Relaxed point defects in ScPd2Si2 (I4/mmm)

Each is one defect in a periodic cell, named by the atoms that it adds and removes. Nearby atoms may have rearranged, and its site needn't be the most stable one. Unless it was free, the lattice is the bulk crystal's, which may come from another functional.

One interstitial H atom (HPd4Sc2Si4), relaxed in r2SCAN with the lattice free:
11
Lattice="4.044 3.8966 0 4.0433 -3.8958 0 -6.065 5.8438 -5.1219" pbc="T T T"
Si -0.052 3.859 -3.998
Si -0.071 7.848 -3.963
Pd -2.088 3.907 -2.737
Pd 1.965 3.883 -2.709
Pd 3.987 1.935 -2.439
Pd -0.066 1.959 -2.41
Si 5.994 2.004 -1.184
Si 1.969 1.911 -1.149
Sc 3.964 -0.033 -0.013
H 6.004 0.648 -0.013
Sc 4.001 3.867 -0.013
